Relaxed crystal structures

KCuMn2O6 (C2/m), relaxed in r2SCAN+U:
{"group": "C2/m", "cell": {"a": 4.974, "b": 8.615, "c": 7.111, "beta": 115.74}, "sites": [["K", "2c", 0, 0, 0.5], ["Cu", "2a", 0, 0, 0], ["Mn", "4g", 0, 0.3329, 0], ["O", "4i", 0.4419, 0, 0.1543], ["O", "8j", 0.9228, 0.1719, 0.154]]}

TlMnO3 (C2/m), relaxed in r2SCAN+U:
{"group": "C2/m", "cell": {"a": 5.274, "b": 9.067, "c": 7.429, "beta": 116.75}, "sites": [["Tl", "2c", 0, 0, 0.5], ["Tl", "2a", 0, 0, 0], ["Mn", "4g", 0, 0.3326, 0], ["O", "4i", 0.477, 0, 0.1536], ["O", "8j", 0.9081, 0.1887, 0.1556]]}
